Relaxed structures: Fm-3m PbSe(110) on Pnma GeSe(001)

3 cells of PbSe(110) on 2 of GeSe(001), with [1-1-2] along [010]; the film is strained by +2.5% and +0.6% in the plane and −1.4% along its normal. The learned potential PET-MAD placed the film on the substrate, for up to three pairs of terminations. DFT then relaxed up to 6 Å on each side of the interface, with the rest of the substrate held and the rest of the film rigid, and the same atoms of each slab alone.

The slab of Pnma GeSe(001) alone (40 Ge and 40 Se atoms), relaxed in r2SCAN+rVV10:
80
Lattice="7.5709 0 0 0 10.9043 0 0 0 38.4" pbc="T T F"
Ge 2.84 0.512 7.605
Ge 6.625 0.512 7.605
Se 2.836 9.196 8.885
Se 6.622 9.196 8.885
Se 0.948 1.534 8.965
Se 4.733 1.534 8.965
Ge 0.944 4.102 9.43
Ge 4.729 4.102 9.43
Ge 0.943 9.579 10.565
Ge 4.728 9.579 10.565
Se 2.836 3.809 11.098
Se 6.622 3.809 11.098
Se 0.948 7.088 11.179
Se 4.733 7.088 11.179
Ge 2.839 1.29 11.75
Ge 6.625 1.29 11.75
Ge 2.841 6.818 12.875
Ge 6.627 6.818 12.875
Se 0.946 1.612 13.437
Se 4.732 1.612 13.437
Se 2.839 9.292 13.54
Se 6.625 9.292 13.54
Ge 0.946 4.108 14.02
Ge 4.732 4.108 14.02
Ge 0.946 9.56 15.242
Ge 4.732 9.56 15.242
Se 2.839 3.84 15.722
Se 6.625 3.84 15.722
Se 0.946 7.064 15.825
Se 4.732 7.064 15.825
Ge 2.839 1.344 16.305
Ge 6.625 1.344 16.305
Ge 2.839 6.796 17.528
Ge 6.625 6.796 17.528
Se 0.946 1.612 18.008
Se 4.732 1.612 18.008
Se 2.839 9.292 18.111
Se 6.625 9.292 18.111
Ge 0.946 4.108 18.591
Ge 4.732 4.108 18.591
Ge 0.946 9.56 19.813
Ge 4.732 9.56 19.813
Se 2.839 3.84 20.293
Se 6.625 3.84 20.293
Se 0.946 7.064 20.396
Se 4.732 7.064 20.396
Ge 2.839 1.344 20.876
Ge 6.625 1.344 20.876
Ge 2.839 6.796 22.099
Ge 6.625 6.796 22.099
Se 0.946 1.612 22.579
Se 4.732 1.612 22.579
Se 2.839 9.292 22.682
Se 6.625 9.292 22.682
Ge 0.946 4.108 23.162
Ge 4.732 4.108 23.162
Ge 0.946 9.56 24.384
Ge 4.732 9.56 24.384
Se 2.839 3.84 24.864
Se 6.625 3.84 24.864
Se 0.947 7.064 24.962
Se 4.733 7.064 24.961
Ge 2.84 1.36 25.533
Ge 6.625 1.36 25.534
Ge 2.841 6.727 26.649
Ge 6.625 6.727 26.648
Se 0.947 1.633 27.247
Se 4.732 1.632 27.247
Se 2.839 9.276 27.274
Se 6.627 9.275 27.274
Ge 0.946 4.127 27.818
Ge 4.731 4.127 27.818
Ge 0.947 9.54 28.963
Ge 4.733 9.537 28.961
Se 0.947 6.962 29.372
Se 4.733 6.96 29.372
Se 2.839 3.747 29.522
Se 6.624 3.75 29.523
Ge 2.839 5.982 30.768
Ge 6.626 5.983 30.771
